Relaxed structures from a DFT study of these cases:
- H2O adsorbed on a full inhibitor layer of butylphosphonic acid (bound by BuPO3H2 + OH* → PC4H10O3* + H2O; 5.6 per nm²) on Cu2O(100) with 5.6 bridging OH per nm² (a model of copper's native oxide)
- the reaction C4H10O3P* + H2O → BuPO3H2 + OH* at a full inhibitor layer of butylphosphonic acid (bound by BuPO3H2 + OH* → PC4H10O3* + H2O; 5.6 per nm²) on Cu2O(100) with 5.6 bridging OH per nm² (a model of copper's native oxide)

They can include metastable forms and reference structures, such as a clean host or a free molecule. Learned potentials proposed many of the starting structures, and made any amorphous part.

A slab (C32Cu64H90O57P8), relaxed in r2SCAN+rVV10 with the first 56 atoms held:
251
Lattice="11.9648 0 0 0 11.9648 0 0 0 32.5" pbc="T T F"
H 2.984 0.804 6.008
H 8.967 0.816 6.012
H 5.975 3.802 6.002
H 11.955 3.81 6.005
H 2.991 6.791 6.003
H 8.97 6.787 6
H 5.982 9.79 6.003
H 11.963 9.783 6.015
O 5.976 2.989 6.521
O 11.957 2.994 6.521
O 2.989 5.976 6.522
O 8.971 5.975 6.521
O 5.98 8.975 6.521
O 11.962 8.967 6.53
O 2.984 11.954 6.526
O 8.966 11.963 6.525
Cu 1.565 0.014 7.71
Cu 4.402 0.014 7.711
Cu 7.549 0.019 7.711
Cu 10.384 0.017 7.71
Cu 1.411 3.013 7.706
Cu 4.558 3.011 7.706
Cu 7.394 3.013 7.707
Cu 10.54 3.014 7.707
Cu 1.57 6.001 7.707
Cu 4.406 5.999 7.708
Cu 7.552 5.999 7.706
Cu 10.388 6.001 7.708
Cu 1.416 8.988 7.714
Cu 4.563 8.997 7.707
Cu 7.397 8.995 7.708
Cu 10.542 8.988 7.713
O 5.975 0.001 8.656
O 2.984 2.989 8.651
O 8.967 2.991 8.653
O 5.98 5.982 8.652
O 11.962 5.983 8.652
O 2.992 8.972 8.655
O 8.968 8.971 8.656
O 11.957 11.963 8.655
Cu 2.983 1.487 9.713
Cu 5.978 1.505 9.71
Cu 8.969 1.488 9.714
Cu 11.959 1.503 9.708
Cu 2.985 4.491 9.708
Cu 5.98 4.481 9.716
Cu 8.97 4.493 9.71
Cu 11.96 4.482 9.714
Cu 2.989 7.469 9.715
Cu 5.978 7.486 9.708
Cu 8.969 7.469 9.718
Cu 11.961 7.485 9.71
Cu 2.986 10.476 9.71
Cu 5.977 10.463 9.717
Cu 8.969 10.476 9.71
Cu 11.958 10.46 9.715
O 5.976 2.99 10.79
O 11.957 2.989 10.787
O 2.984 5.976 10.787
O 8.967 5.978 10.791
O 5.974 8.97 10.788
O 11.958 8.97 10.791
O 2.981 11.962 10.789
O 8.966 11.962 10.789
Cu 1.454 2.951 11.902
Cu 4.502 2.96 11.887
Cu 7.438 2.951 11.906
Cu 10.485 2.96 11.886
Cu 4.445 5.941 11.903
Cu 10.429 5.943 11.905
Cu 1.512 5.951 11.885
Cu 7.493 5.95 11.887
Cu 1.455 8.934 11.906
Cu 4.502 8.942 11.886
Cu 7.436 8.934 11.903
Cu 10.484 8.942 11.887
Cu 1.51 11.932 11.888
Cu 4.443 11.926 11.905
Cu 7.493 11.934 11.887
Cu 10.426 11.925 11.906
O 2.987 2.92 12.904
O 8.971 2.921 12.906
O 5.978 5.913 12.905
O 11.963 5.917 12.905
O 2.988 8.904 12.907
O 8.969 8.907 12.904
O 5.977 11.897 12.905
O 11.96 11.895 12.907
Cu 5.867 1.578 13.783
Cu 11.849 1.577 13.783
Cu 2.874 4.567 13.78
Cu 8.857 4.568 13.781
Cu 5.864 7.561 13.78
Cu 11.848 7.562 13.783
Cu 2.873 10.551 13.783
Cu 8.858 10.552 13.784
Cu 2.955 1.337 13.903
Cu 8.943 1.338 13.906
Cu 5.952 4.33 13.903
Cu 11.935 4.333 13.901
Cu 2.959 7.32 13.904
Cu 8.939 7.323 13.902
Cu 5.947 10.314 13.903
Cu 11.932 10.313 13.907
O 5.893 2.899 15.188
O 11.875 2.901 15.184
O 2.9 5.888 15.187
O 8.878 5.89 15.184
O 5.888 8.882 15.185
O 11.873 8.883 15.19
O 2.894 11.871 15.189
O 8.883 11.872 15.19
O 2.385 2.797 15.69
O 8.367 2.795 15.694
O 5.375 5.791 15.688
O 11.353 5.795 15.686
O 2.382 8.783 15.693
O 8.363 8.785 15.687
O 5.369 11.779 15.694
O 11.358 11.775 15.696
P 0.993 2.711 16.293
P 6.976 2.708 16.296
P 3.985 5.697 16.293
P 9.964 5.701 16.291
P 0.992 8.691 16.297
P 6.973 8.691 16.291
P 3.979 11.681 16.296
P 9.967 11.681 16.298
H 0.22 0.637 16.39
H 6.2 0.636 16.389
H 3.216 3.621 16.381
H 9.198 3.623 16.384
H 0.221 6.616 16.382
H 6.204 6.615 16.38
H 3.211 9.604 16.386
H 9.196 9.607 16.384
O 0.758 1.338 16.968
O 6.74 1.333 16.969
O 3.758 4.318 16.96
O 9.736 4.324 16.961
O 0.762 7.311 16.962
O 6.744 7.313 16.96
O 3.753 10.303 16.964
O 9.736 10.302 16.965
H 4.13 1.849 17.332
H 10.118 1.848 17.334
H 1.155 4.848 17.317
H 7.132 4.844 17.326
H 4.138 7.829 17.328
H 10.118 7.834 17.324
H 1.146 10.822 17.338
H 7.127 10.823 17.328
C 0.799 3.87 17.645
C 9.766 6.854 17.648
C 3.777 0.868 17.655
C 9.768 0.866 17.657
C 6.78 3.864 17.652
C 3.786 6.848 17.651
C 0.794 9.839 17.658
C 6.775 9.842 17.65
H 2.705 0.948 17.836
H 8.695 0.946 17.837
H 5.708 3.945 17.833
H 11.691 3.955 17.824
H 2.713 6.929 17.83
H 8.693 6.935 17.828
H 5.702 9.922 17.829
H 11.686 9.919 17.838
H 5.565 0.292 18.732
H 11.555 0.298 18.742
H 2.581 3.305 18.738
H 8.569 3.301 18.736
H 5.573 6.286 18.738
H 11.553 6.293 18.733
H 2.582 9.287 18.747
H 8.561 9.278 18.736
C 4.501 0.43 18.931
C 10.49 0.43 18.936
C 1.515 3.436 18.927
C 7.504 3.428 18.93
C 4.507 6.412 18.931
C 10.487 6.418 18.927
C 1.514 9.397 18.936
C 7.495 9.403 18.929
H 1.14 8.415 19.246
H 1.126 2.466 19.256
H 7.12 2.455 19.255
H 4.122 5.439 19.255
H 10.104 5.445 19.252
H 7.111 8.43 19.251
H 4.109 11.427 19.263
H 10.102 11.424 19.264
H 4.646 2.442 19.67
H 10.628 2.439 19.682
H 1.658 5.445 19.677
H 7.632 5.437 19.68
H 4.634 8.42 19.684
H 10.614 8.426 19.679
H 1.616 11.394 19.724
H 7.623 11.409 19.683
C 4.336 1.459 20.044
C 7.32 4.45 20.046
C 1.329 4.462 20.038
C 4.32 7.433 20.047
C 10.301 7.439 20.044
C 7.309 10.422 20.047
C 10.311 1.455 20.051
C 1.308 10.398 20.067
H 3.274 1.553 20.298
H 9.244 1.55 20.282
H 6.255 4.54 20.283
H 0.262 4.564 20.26
H 3.254 7.524 20.279
H 9.235 7.528 20.277
H 0.239 10.476 20.291
H 6.242 10.51 20.278
H 0.192 1.051 21.131
H 6.207 1.053 21.071
H 3.158 4.042 21.128
H 9.172 4.05 21.106
H 0.184 7.038 21.108
H 6.165 7.03 21.117
H 9.154 10.017 21.114
H 3.148 10.013 21.152
C 5.139 1.117 21.292
C 11.082 1.108 21.316
C 2.082 4.102 21.312
C 8.099 4.106 21.308
C 5.091 7.086 21.313
C 11.075 7.094 21.308
C 2.07 10.037 21.335
C 8.081 10.074 21.311
H 4.845 0.144 21.702
H 10.77 0.14 21.716
H 1.755 3.13 21.689
H 7.791 3.137 21.711
H 4.779 6.116 21.711
H 10.764 6.125 21.709
H 1.781 9.046 21.698
H 7.767 9.106 21.711
H 5.015 1.876 22.071
H 10.922 1.855 22.096
H 1.916 4.846 22.095
H 7.943 4.855 22.088
H 4.93 7.833 22.093
H 10.919 7.843 22.086
H 1.873 10.756 22.132
H 7.925 10.823 22.091
H 3.141 0.916 22.797
O 2.295 1.014 23.245
H 2.333 1.893 23.632

A slab (C32Cu64H90O57P8), relaxed in r2SCAN+rVV10 with the first 56 atoms held:
251
Lattice="11.9648 0 0 0 11.9648 0 0 0 32.5" pbc="T T F"
H 2.984 0.804 6.008
H 8.967 0.816 6.012
H 5.975 3.802 6.002
H 11.955 3.81 6.005
H 2.991 6.791 6.003
H 8.97 6.787 6
H 5.982 9.79 6.003
H 11.963 9.783 6.015
O 5.976 2.989 6.521
O 11.957 2.994 6.521
O 2.989 5.976 6.522
O 8.971 5.975 6.521
O 5.98 8.975 6.521
O 11.962 8.967 6.53
O 2.984 11.954 6.526
O 8.966 11.963 6.525
Cu 1.565 0.014 7.71
Cu 4.402 0.014 7.711
Cu 7.549 0.019 7.711
Cu 10.384 0.017 7.71
Cu 1.411 3.013 7.706
Cu 4.558 3.011 7.706
Cu 7.394 3.013 7.707
Cu 10.54 3.014 7.707
Cu 1.57 6.001 7.707
Cu 4.406 5.999 7.708
Cu 7.552 5.999 7.706
Cu 10.388 6.001 7.708
Cu 1.416 8.988 7.714
Cu 4.563 8.997 7.707
Cu 7.397 8.995 7.708
Cu 10.542 8.988 7.713
O 5.975 0.001 8.656
O 2.984 2.989 8.651
O 8.967 2.991 8.653
O 5.98 5.982 8.652
O 11.962 5.983 8.652
O 2.992 8.972 8.655
O 8.968 8.971 8.656
O 11.957 11.963 8.655
Cu 2.983 1.487 9.713
Cu 5.978 1.505 9.71
Cu 8.969 1.488 9.714
Cu 11.959 1.503 9.708
Cu 2.985 4.491 9.708
Cu 5.98 4.481 9.716
Cu 8.97 4.493 9.71
Cu 11.96 4.482 9.714
Cu 2.989 7.469 9.715
Cu 5.978 7.486 9.708
Cu 8.969 7.469 9.718
Cu 11.961 7.485 9.71
Cu 2.986 10.476 9.71
Cu 5.977 10.463 9.717
Cu 8.969 10.476 9.71
Cu 11.958 10.46 9.715
O 0.002 2.989 10.787
O 5.976 2.991 10.793
O 2.995 5.976 10.786
O 8.956 5.977 10.788
O 5.972 8.971 10.789
O 11.962 8.97 10.791
O 2.985 11.961 10.79
O 8.946 11.962 10.79
Cu 7.439 2.946 11.908
Cu 10.493 2.948 11.884
Cu 1.467 2.952 11.902
Cu 4.508 2.96 11.898
Cu 4.446 5.945 11.913
Cu 10.428 5.944 11.887
Cu 1.52 5.954 11.879
Cu 7.483 5.955 11.884
Cu 1.461 8.93 11.906
Cu 4.5 8.939 11.887
Cu 7.436 8.943 11.9
Cu 10.483 8.95 11.882
Cu 1.511 11.928 11.887
Cu 4.436 11.936 11.92
Cu 7.478 11.947 11.899
Cu 10.412 11.926 11.902
O 2.994 2.914 12.917
O 8.979 2.895 12.903
O 5.977 5.928 12.916
O 11.961 5.927 12.882
O 2.992 8.889 12.912
O 8.968 8.922 12.901
O 5.966 11.933 12.928
O 11.951 11.895 12.894
Cu 8.843 4.554 13.745
Cu 5.863 1.601 13.83
Cu 11.904 1.572 13.777
Cu 2.872 4.564 13.787
Cu 5.877 7.577 13.79
Cu 11.832 7.568 13.771
Cu 2.873 10.548 13.773
Cu 8.832 10.562 13.787
Cu 2.949 1.327 13.915
Cu 8.9 1.321 13.915
Cu 0.036 4.345 13.883
Cu 5.959 4.347 13.916
Cu 2.94 7.299 13.911
Cu 8.929 7.332 13.886
Cu 5.959 10.349 13.915
Cu 11.918 10.319 13.899
O 8.881 5.877 15.141
O 0.001 2.91 15.155
O 5.887 2.94 15.22
O 2.878 5.865 15.21
O 5.907 8.913 15.18
O 11.845 8.892 15.18
O 2.883 11.856 15.199
O 8.839 11.864 15.211
O 11.368 5.819 15.629
O 2.457 2.737 15.742
O 8.35 2.741 15.711
O 5.354 5.83 15.692
O 2.354 8.758 15.656
O 8.373 8.78 15.7
O 11.322 11.804 15.684
O 5.355 11.852 15.746
P 9.981 5.679 16.232
P 1.044 2.696 16.297
P 6.964 2.752 16.335
H 9.213 3.579 16.317
P 3.973 5.696 16.31
P 0.971 8.694 16.28
P 6.979 8.714 16.298
H 3.214 9.563 16.317
P 3.96 11.661 16.312
P 9.94 11.69 16.304
H 0.189 0.65 16.385
H 3.278 3.592 16.416
H 0.216 6.624 16.362
H 6.174 6.65 16.39
H 9.206 9.605 16.393
H 6.141 0.718 16.496
O 9.805 4.277 16.854
O 3.788 10.236 16.892
O 0.741 1.336 16.97
O 3.794 4.314 16.986
O 0.732 7.324 16.96
O 6.721 7.345 16.972
O 9.74 10.307 16.973
O 6.652 1.429 17.084
H 7.204 4.937 17.245
H 10.101 1.852 17.344
H 1.201 4.843 17.309
H 4.095 7.83 17.344
H 10.087 7.797 17.285
H 1.165 10.827 17.32
H 7.133 10.853 17.333
H 4.079 1.743 17.544
C 0.833 3.869 17.634
C 6.862 3.978 17.635
C 9.753 6.809 17.604
C 0.794 9.85 17.636
C 9.74 0.873 17.664
C 3.755 6.845 17.668
C 6.785 9.87 17.654
C 3.692 0.745 17.753
H 8.667 0.964 17.842
H 11.721 3.959 17.782
H 2.681 6.914 17.847
H 8.678 6.874 17.778
H 5.711 9.943 17.828
H 11.685 9.949 17.805
H 2.612 0.827 17.882
H 5.802 4.08 17.87
H 11.521 0.288 18.748
H 8.711 3.524 18.668
H 11.543 6.267 18.689
H 8.566 9.306 18.745
H 2.58 3.333 18.808
H 5.55 6.303 18.751
H 2.561 9.3 18.757
H 5.411 0.077 18.882
C 10.457 0.432 18.944
C 1.501 3.442 18.946
C 7.647 3.587 18.892
C 4.484 6.423 18.948
C 10.478 6.388 18.884
C 1.486 9.389 18.923
C 7.499 9.428 18.935
C 4.328 0.136 19.008
H 3.965 11.077 19.119
H 7.335 2.593 19.22
H 10.1 5.416 19.218
H 1.123 8.393 19.197
H 7.117 8.45 19.247
H 1.113 2.465 19.252
H 4.107 5.45 19.282
H 10.06 11.432 19.275
H 4.767 2.848 19.642
H 10.598 8.404 19.607
H 10.628 2.44 19.683
H 1.551 5.454 19.702
H 7.714 5.588 19.672
H 4.607 8.436 19.688
H 7.601 11.43 19.719
H 1.511 11.367 19.761
C 1.228 4.462 20.045
C 7.431 4.587 20.021
C 10.29 7.422 19.988
C 10.291 1.463 20.054
C 4.298 7.45 20.059
C 1.226 10.355 20.073
C 7.313 10.431 20.071
H 0.147 4.534 20.2
H 9.225 7.511 20.223
C 4.029 0.908 20.294
H 2.964 1.172 20.318
H 9.226 1.581 20.28
H 6.364 4.643 20.257
H 3.233 7.537 20.296
H 0.15 10.398 20.27
H 6.251 10.493 20.332
H 5.94 1.868 20.524
C 4.887 2.149 20.474
H 4.212 0.231 21.138
H 0.161 1.029 21.138
H 9.285 4.178 21.077
H 0.176 7.048 21.058
H 6.151 7.069 21.122
H 9.19 10.029 21.084
H 3.048 9.982 21.194
C 11.052 1.107 21.323
H 2.994 4.141 21.258
C 8.212 4.24 21.28
C 5.077 7.112 21.321
C 11.068 7.103 21.257
C 8.122 10.072 21.311
H 4.645 2.681 21.397
C 1.907 4.13 21.364
C 1.965 9.984 21.351
H 10.723 0.147 21.727
H 1.61 3.137 21.712
H 7.901 3.272 21.681
H 4.778 6.138 21.719
H 10.762 6.141 21.677
H 1.684 8.983 21.689
H 7.83 9.093 21.7
H 10.908 7.866 22.021
H 10.907 1.861 22.1
H 1.639 4.85 22.14
H 8.062 4.988 22.062
H 4.911 7.856 22.103
H 7.978 10.804 22.107
H 1.739 10.681 22.16
H 2.793 0.878 22.459
O 2.337 1.031 23.293
H 2.536 1.947 23.503

A slab (C28Cu64H79O54P7), relaxed in r2SCAN+rVV10 with the first 56 atoms held:
232
Lattice="11.9648 0 0 0 11.9648 0 0 0 32.5" pbc="T T F"
H 2.984 0.804 6.008
H 8.967 0.816 6.012
H 5.975 3.802 6.002
H 11.955 3.81 6.005
H 2.991 6.791 6.003
H 8.97 6.787 6
H 5.982 9.79 6.003
H 11.963 9.783 6.015
O 5.976 2.989 6.521
O 11.957 2.994 6.521
O 2.989 5.976 6.522
O 8.971 5.975 6.521
O 5.98 8.975 6.521
O 11.962 8.967 6.53
O 2.984 11.954 6.526
O 8.966 11.963 6.525
Cu 1.565 0.014 7.71
Cu 4.402 0.014 7.711
Cu 7.549 0.019 7.711
Cu 10.384 0.017 7.71
Cu 1.411 3.013 7.706
Cu 4.558 3.011 7.706
Cu 7.394 3.013 7.707
Cu 10.54 3.014 7.707
Cu 1.57 6.001 7.707
Cu 4.406 5.999 7.708
Cu 7.552 5.999 7.706
Cu 10.388 6.001 7.708
Cu 1.416 8.988 7.714
Cu 4.563 8.997 7.707
Cu 7.397 8.995 7.708
Cu 10.542 8.988 7.713
O 5.975 0.001 8.656
O 2.984 2.989 8.651
O 8.967 2.991 8.653
O 5.98 5.982 8.652
O 11.962 5.983 8.652
O 2.992 8.972 8.655
O 8.968 8.971 8.656
O 11.957 11.963 8.655
Cu 2.983 1.487 9.713
Cu 5.978 1.505 9.71
Cu 8.969 1.488 9.714
Cu 11.959 1.503 9.708
Cu 2.985 4.491 9.708
Cu 5.98 4.481 9.716
Cu 8.97 4.493 9.71
Cu 11.96 4.482 9.714
Cu 2.989 7.469 9.715
Cu 5.978 7.486 9.708
Cu 8.969 7.469 9.718
Cu 11.961 7.485 9.71
Cu 2.986 10.476 9.71
Cu 5.977 10.463 9.717
Cu 8.969 10.476 9.71
Cu 11.958 10.46 9.715
O 9.044 0 10.79
O 5.915 2.989 10.787
O 11.95 2.993 10.781
O 3.024 5.974 10.79
O 8.914 5.982 10.793
O 6.006 8.966 10.79
O 11.924 8.968 10.794
O 2.991 11.962 10.784
Cu 10.424 3.024 11.815
Cu 7.542 11.913 11.844
Cu 4.466 2.931 11.921
Cu 1.447 2.957 11.897
Cu 7.388 2.958 11.885
Cu 4.467 5.917 11.934
Cu 1.526 5.951 11.853
Cu 7.455 5.952 11.915
Cu 10.4 5.968 11.876
Cu 1.454 8.893 11.862
Cu 4.522 8.903 11.874
Cu 7.452 8.997 11.935
Cu 10.442 8.988 11.89
Cu 1.547 11.921 11.91
Cu 4.47 11.878 11.872
Cu 10.518 11.936 11.906
O 11.958 5.931 12.848
O 6.018 11.8 12.843
O 8.925 3.006 12.868
O 2.985 8.826 12.865
O 2.949 2.885 12.95
O 5.971 5.857 12.983
O 8.964 9.062 12.968
O 0.067 11.918 12.974
Cu 11.791 1.722 13.566
Cu 5.902 1.495 13.682
Cu 11.784 7.547 13.744
Cu 2.879 10.47 13.748
Cu 9.222 1.432 13.846
Cu 2.852 4.547 13.764
Cu 8.86 4.627 13.803
Cu 5.9 7.523 13.811
Cu 11.916 10.285 13.825
Cu 2.885 1.307 13.936
Cu 11.811 4.395 13.879
Cu 2.974 7.279 13.912
Cu 5.905 10.248 13.879
Cu 5.958 4.259 13.971
Cu 8.925 7.492 13.975
Cu 9.238 10.583 14.018
O 9.641 0.085 15.13
O 5.998 2.724 15.15
O 11.557 2.959 15.084
O 11.796 8.885 15.105
O 2.865 5.84 15.169
O 8.879 5.997 15.163
O 5.897 8.855 15.187
O 2.863 11.793 15.15
O 5.327 11.707 15.646
O 8.495 2.82 15.678
O 2.305 8.803 15.658
O 8.402 8.922 15.746
H 8.941 0.172 15.799
O 5.32 5.559 15.819
O 11.313 5.799 15.775
O 1.966 2.468 15.861
H 11.156 0.711 16.053
H 6.32 0.42 16.222
P 0.508 2.471 16.238
P 7.118 2.488 16.207
P 0.903 8.734 16.234
P 3.892 5.539 16.31
P 9.895 5.813 16.336
P 7.019 8.711 16.282
P 3.944 11.627 16.259
H 2.875 3.519 16.424
H 9.158 3.736 16.44
H 0.154 6.649 16.42
H 6.235 6.611 16.403
H 3.162 9.58 16.393
O 7.133 0.984 16.621
O 11.939 1.017 16.578
O 3.505 4.154 16.924
O 6.782 7.295 16.92
O 0.686 7.396 16.969
O 3.708 10.27 16.968
O 9.532 4.496 17.06
H 0.97 10.949 17.072
H 4.052 1.835 17.21
H 4.058 7.668 17.301
H 10.078 7.973 17.343
H 0.558 4.48 17.408
H 6.938 4.484 17.429
H 6.967 10.817 17.352
C 0.599 9.998 17.462
H 11.476 10.103 17.549
C 3.749 0.853 17.576
C 6.739 3.438 17.674
C 0.301 3.461 17.715
C 3.694 6.7 17.656
C 9.744 6.99 17.677
C 6.724 9.805 17.671
H 2.678 0.912 17.784
H 2.625 6.807 17.849
H 5.664 3.363 17.86
H 8.677 7.063 17.88
H 5.659 9.777 17.904
H 11.207 3.478 17.971
H 5.592 0.435 18.629
H 8.605 2.867 18.62
H 2.197 2.968 18.637
H 5.499 6.117 18.703
H 11.547 6.409 18.737
H 2.291 9.458 18.696
H 8.62 9.466 18.653
C 4.52 0.469 18.842
C 1.226 9.671 18.821
C 7.555 3.005 18.895
C 1.147 3.057 18.922
C 4.442 6.287 18.926
C 10.48 6.518 18.937
C 7.555 9.456 18.905
H 10.108 5.531 19.224
H 7.32 8.439 19.237
H 0.771 8.761 19.224
H 4.232 11.425 19.155
H 7.198 2.034 19.25
H 0.825 2.079 19.297
H 4.038 5.339 19.3
H 1.504 11.722 19.386
H 7.769 5.011 19.616
H 1.341 5.072 19.62
H 4.675 8.313 19.597
H 4.507 2.462 19.652
H 7.524 11.45 19.695
H 10.572 8.492 19.791
C 1.07 10.813 19.816
C 4.253 1.446 19.981
C 7.475 4.034 20.017
C 1.023 4.104 20.026
C 4.329 7.357 20.008
C 7.293 10.436 20.043
H 0.005 11.027 19.966
C 10.289 7.48 20.102
H 3.179 1.458 20.191
H 6.433 4.139 20.342
H 11.932 4.224 20.291
H 3.273 7.502 20.266
H 6.222 10.434 20.275
H 9.226 7.532 20.358
H 9.407 3.6 20.894
H 6.19 6.891 21.016
H 2.805 10.311 21.012
H 6.092 1.103 21.087
H 2.902 3.744 21.05
H 0.199 7.048 21.106
H 9.163 10.157 21.108
C 1.737 10.506 21.15
C 8.36 3.676 21.202
C 5.012 1.108 21.255
C 1.834 3.787 21.274
C 5.13 7.013 21.256
C 11.093 7.077 21.33
C 8.089 10.132 21.303
H 4.733 0.119 21.626
H 8.073 2.713 21.633
H 1.3 9.617 21.611
H 1.546 2.823 21.7
H 4.785 6.075 21.699
H 10.805 6.081 21.677
H 7.847 9.139 21.691
H 1.637 11.334 21.854
H 4.801 1.832 22.046
H 8.297 4.426 21.993
H 1.685 4.549 22.042
H 5.045 7.792 22.016
H 7.874 10.857 22.092
H 10.941 7.775 22.155

A slab (C28Cu64H79O54P7), relaxed in r2SCAN+rVV10 with the first 56 atoms held:
232
Lattice="11.9648 0 0 0 11.9648 0 0 0 32.5" pbc="T T F"
H 2.984 0.804 6.008
H 8.967 0.816 6.012
H 5.975 3.802 6.002
H 11.955 3.81 6.005
H 2.991 6.791 6.003
H 8.97 6.787 6
H -0.001 9.783 6.015
H 5.982 9.79 6.003
O 5.976 2.989 6.521
O 11.957 2.994 6.521
O 2.989 5.976 6.522
O 8.971 5.975 6.521
O 5.98 8.975 6.521
O 11.962 8.967 6.53
O 2.984 11.954 6.526
O 8.966 11.963 6.525
Cu 1.565 0.014 7.71
Cu 4.402 0.014 7.711
Cu 7.549 0.019 7.712
Cu 10.384 0.017 7.71
Cu 1.411 3.013 7.706
Cu 4.558 3.011 7.706
Cu 7.394 3.013 7.707
Cu 10.54 3.014 7.707
Cu 1.57 6.001 7.706
Cu 4.406 5.999 7.708
Cu 7.552 5.999 7.706
Cu 10.388 6.001 7.708
Cu 1.416 8.988 7.714
Cu 4.563 8.997 7.706
Cu 7.397 8.995 7.708
Cu 10.542 8.988 7.713
O 5.975 0.001 8.656
O 2.984 2.988 8.651
O 8.967 2.99 8.653
O 5.98 5.982 8.652
O 11.962 5.983 8.652
O 2.992 8.972 8.655
O 8.968 8.971 8.656
O 11.957 11.963 8.655
Cu 2.983 1.487 9.714
Cu 5.978 1.505 9.71
Cu 8.969 1.488 9.714
Cu 11.958 1.503 9.708
Cu 2.985 4.491 9.708
Cu 5.98 4.481 9.716
Cu 8.97 4.493 9.71
Cu 11.96 4.482 9.714
Cu 2.989 7.469 9.715
Cu 5.978 7.486 9.708
Cu 8.969 7.469 9.718
Cu 11.961 7.485 9.71
Cu 2.986 10.476 9.71
Cu 5.977 10.464 9.717
Cu 8.969 10.476 9.71
Cu 11.958 10.46 9.715
O 9.04 0 10.79
O 5.917 2.989 10.789
O 11.947 2.993 10.781
O 3.025 5.974 10.79
O 8.913 5.982 10.794
O 6.006 8.967 10.791
O 11.924 8.968 10.793
O 2.993 11.962 10.785
Cu 10.422 3.028 11.816
Cu 7.541 11.914 11.849
Cu 4.468 2.932 11.922
Cu 1.446 2.96 11.896
Cu 7.388 2.962 11.889
Cu 4.468 5.921 11.934
Cu 1.527 5.952 11.852
Cu 7.454 5.953 11.915
Cu 10.4 5.97 11.875
Cu 1.455 8.898 11.862
Cu 4.522 8.906 11.875
Cu 7.451 8.999 11.936
Cu 10.442 8.99 11.889
Cu 1.547 11.923 11.909
Cu 4.47 11.883 11.876
Cu 10.516 11.938 11.903
O 11.958 5.935 12.848
O 6.017 11.804 12.849
O 2.949 2.89 12.95
O 8.925 3.012 12.873
O 2.985 8.835 12.867
O 5.971 5.862 12.985
O 8.964 9.067 12.969
O 0.066 11.921 12.971
Cu 11.791 1.724 13.565
Cu 5.904 1.498 13.691
Cu 11.788 7.552 13.74
Cu 9.22 1.435 13.849
Cu 2.848 4.551 13.765
Cu 8.861 4.634 13.806
Cu 5.897 7.529 13.812
Cu 11.917 10.29 13.824
Cu 2.879 10.477 13.753
Cu 2.89 1.311 13.935
Cu 11.814 4.397 13.877
Cu 2.972 7.285 13.908
Cu 5.904 10.251 13.882
Cu 5.962 4.263 13.973
Cu 8.927 7.498 13.978
Cu 9.237 10.588 14.018
O 9.64 0.088 15.133
O 11.554 2.963 15.083
O 11.797 8.889 15.102
O 6.004 2.731 15.155
O 2.861 5.847 15.167
O 8.883 6.004 15.166
O 5.892 8.859 15.192
O 2.865 11.803 15.155
O 8.5 2.822 15.689
O 2.305 8.816 15.66
O 8.398 8.929 15.747
O 5.327 11.718 15.66
H 8.94 0.175 15.802
O 5.317 5.567 15.817
O 11.316 5.8 15.779
O 1.963 2.476 15.866
H 11.15 0.711 16.047
H 6.316 0.433 16.239
P 0.503 2.472 16.237
P 7.119 2.498 16.216
P 0.902 8.741 16.233
P 3.889 5.547 16.308
P 9.899 5.819 16.339
P 7.017 8.715 16.285
P 3.942 11.637 16.267
H 2.868 3.527 16.426
H 9.158 3.742 16.445
H 6.233 6.615 16.404
H 0.156 6.651 16.418
H 3.16 9.591 16.399
O 7.127 0.998 16.642
O 11.94 1.014 16.567
O 3.502 4.162 16.923
O 6.783 7.296 16.921
O 0.689 7.401 16.965
O 3.704 10.28 16.977
O 9.531 4.504 17.064
H 0.962 10.954 17.072
H 4.049 1.846 17.22
H 4.056 7.676 17.294
H 10.085 7.981 17.343
H 0.532 4.473 17.425
H 6.947 4.505 17.424
H 6.961 10.819 17.358
C 0.591 10.003 17.46
H 11.467 10.107 17.54
C 3.743 0.864 17.585
C 0.284 3.449 17.72
C 6.739 3.462 17.675
C 3.69 6.71 17.652
C 9.749 6.999 17.678
C 6.72 9.807 17.676
H 2.671 0.924 17.789
H 2.621 6.819 17.843
H 5.663 3.395 17.853
H 8.682 7.073 17.881
H 5.656 9.776 17.909
H 11.19 3.453 17.974
H 5.583 0.442 18.642
H 8.595 2.897 18.644
H 2.185 2.992 18.649
H 5.492 6.12 18.701
H 11.553 6.424 18.74
H 2.276 9.465 18.703
H 8.618 9.471 18.657
C 1.21 9.678 18.822
C 4.51 0.479 18.853
C 1.13 3.04 18.926
C 7.542 3.034 18.907
C 4.437 6.299 18.923
C 10.485 6.527 18.938
C 7.553 9.458 18.91
H 10.118 5.536 19.222
H 7.319 8.441 19.241
H 0.753 8.768 19.224
H 4.219 11.435 19.164
H 0.836 2.042 19.271
H 7.182 2.063 19.261
H 4.026 5.356 19.304
H 1.491 11.728 19.384
H 7.747 5.042 19.623
H 4.694 8.326 19.58
H 4.494 2.471 19.666
H 1.25 5.04 19.682
H 7.515 11.452 19.7
H 10.566 8.498 19.801
C 1.048 10.822 19.814
C 4.243 1.454 19.992
C 7.445 4.066 20.023
C 4.334 7.377 19.998
C 7.288 10.437 20.048
H 11.947 11.042 19.95
C 0.96 4.051 20.057
C 10.286 7.483 20.107
H 3.169 1.463 20.204
H 11.863 4.128 20.313
H 6.398 4.175 20.331
H 3.28 7.537 20.253
H 6.218 10.43 20.283
H 9.223 7.529 20.361
H 9.36 3.635 20.936
H 6.187 6.895 21.014
H 2.766 10.313 21.029
H 6.084 1.115 21.094
H 2.841 3.731 21.093
H 0.197 7.057 21.112
H 9.163 10.171 21.112
C 8.308 3.712 21.225
C 5.128 7.031 21.25
C 1.699 10.516 21.155
C 5.005 1.115 21.265
C 1.769 3.726 21.304
C 11.091 7.076 21.334
C 8.088 10.137 21.308
H 4.731 0.123 21.633
H 1.249 9.634 21.617
H 1.514 2.738 21.697
H 8.014 2.751 21.654
H 4.769 6.101 21.698
H 10.809 6.075 21.673
H 7.855 9.141 21.694
H 1.597 11.349 21.854
H 8.232 4.466 22.011
H 5.051 7.817 22.004
H 4.792 1.835 22.058
H 1.582 4.457 22.094
H 7.869 10.858 22.097
H 10.932 7.767 22.165
